Relaxed surfaces of FeGeCo2 (P4/mmm)

Miller indices refer to the conventional cell with roughly a = 4.0 Å, c = 2.9 Å. A slab's termination, or an adsorbate's site, needn't be the most stable one. Unless it was free, the lattice is the bulk crystal's, which may come from another functional.

A (111) slab with C added as an adsorbate (CCo30Fe15Ge15, net moment 77.8 μB), relaxed in RPBE with the first 36 atoms held:
61
Lattice="6.7795 4.7068 0 -1.512 9.4136 0 0 0 22.3879" pbc="T T F"
Ge 1.64 1.138 5.63
Ge 3.396 5.845 5.63
Ge 5.151 10.552 5.63
Fe -0.033 3.465 5.846
Fe 4.991 3.465 5.846
Fe 1.723 8.172 5.846
Co 2.496 3.481 5.961
Co 0.866 5.829 5.961
Co 5.89 5.829 5.961
Co -0.772 8.188 5.961
Co 4.252 8.188 5.961
Co 2.622 10.536 5.961
Co 0.761 2.285 7.897
Fe 3.262 2.264 7.866
Ge 1.669 4.646 7.898
Co 4.163 4.622 7.897
Ge 6.692 4.646 7.898
Fe -0.006 6.971 7.866
Co 2.517 6.992 7.897
Fe 5.017 6.971 7.866
Co 0.895 9.328 7.897
Co 5.919 9.328 7.897
Ge 3.425 9.353 7.898
Co 4.273 11.699 7.897
Fe 1.512 1.05 9.944
Ge -0.122 3.403 9.944
Co 2.39 3.403 9.944
Ge 4.902 3.403 9.944
Co 0.756 5.757 9.944
Fe 3.268 5.757 9.944
Co 5.78 5.757 9.944
Co -0.878 8.11 9.944
Ge 1.634 8.11 9.944
Co 4.146 8.11 9.944
Co 2.512 10.463 9.944
Fe 5.024 10.463 9.944
Co 0.618 2.189 12.014
Ge 3.103 2.154 11.962
Fe 1.523 4.536 12.018
Co 4.009 4.507 12.003
Fe 6.528 4.532 12.026
Ge -0.158 6.856 11.973
Co 2.363 6.897 11.985
Ge 4.856 6.869 11.973
Co 0.755 9.228 12.014
Co 5.776 9.217 11.985
Fe 3.27 9.255 12.018
Co 4.112 11.595 12.003
Co 0.67 5.675 13.913
Co 5.616 5.718 13.917
Co -0.971 7.97 13.917
Co 4.039 8.058 13.913
Co 2.299 3.219 14.003
Co 2.308 10.442 14.003
Fe -0.218 3.352 14.065
Fe 4.874 3.384 14.095
Fe 1.552 8.038 14.065
Ge 1.26 0.875 14.222
Ge 3.105 5.703 14.221
Ge 4.917 10.329 14.221
C 3.637 2.525 15.044

A (111) slab with O added as an adsorbate (Co30Fe15Ge15O, net moment 79.9 μB), relaxed in RPBE with the first 36 atoms held:
61
Lattice="6.7795 4.7068 0 -1.512 9.4136 0 0 0 22.3879" pbc="T T F"
Ge 1.64 1.138 5.63
Ge 3.396 5.845 5.63
Ge 5.151 10.552 5.63
Fe -0.033 3.465 5.846
Fe 4.991 3.465 5.846
Fe 1.723 8.172 5.846
Co 2.496 3.481 5.961
Co 0.866 5.829 5.961
Co 5.89 5.829 5.961
Co -0.772 8.188 5.961
Co 4.252 8.188 5.961
Co 2.622 10.536 5.961
Co 0.761 2.285 7.897
Fe 3.262 2.264 7.866
Ge 1.669 4.646 7.898
Co 4.163 4.622 7.897
Ge 6.692 4.646 7.898
Fe -0.006 6.971 7.866
Co 2.517 6.992 7.897
Fe 5.017 6.971 7.866
Co 0.895 9.328 7.897
Co 5.919 9.328 7.897
Ge 3.425 9.353 7.898
Co 4.273 11.699 7.897
Fe 1.512 1.05 9.944
Ge -0.122 3.403 9.944
Co 2.39 3.403 9.944
Ge 4.902 3.403 9.944
Co 0.756 5.757 9.944
Fe 3.268 5.757 9.944
Co 5.78 5.757 9.944
Co -0.878 8.11 9.944
Ge 1.634 8.11 9.944
Co 4.146 8.11 9.944
Co 2.512 10.463 9.944
Fe 5.024 10.463 9.944
Co 0.617 2.187 12.008
Ge 3.104 2.155 11.968
Fe 1.53 4.522 12.041
Co 4.013 4.509 12.002
Fe 6.525 4.53 12.031
Ge -0.153 6.855 11.96
Co 2.369 6.897 11.981
Ge 4.858 6.874 11.96
Co 0.753 9.227 12.008
Co 5.778 9.223 11.981
Fe 3.26 9.267 12.041
Co 4.115 11.598 12.002
Co 0.658 5.685 13.908
Co 5.6 5.734 13.907
Co -0.962 7.95 13.907
Co 4.045 8.043 13.908
Co 2.275 3.22 14.003
Co 2.3 10.42 14.003
Fe -0.207 3.352 14.054
Fe 4.893 3.397 14.118
Fe 1.556 8.048 14.054
Ge 1.24 0.861 14.219
Ge 3.094 5.721 14.221
Ge 4.93 10.313 14.221
O 3.647 2.532 15.196
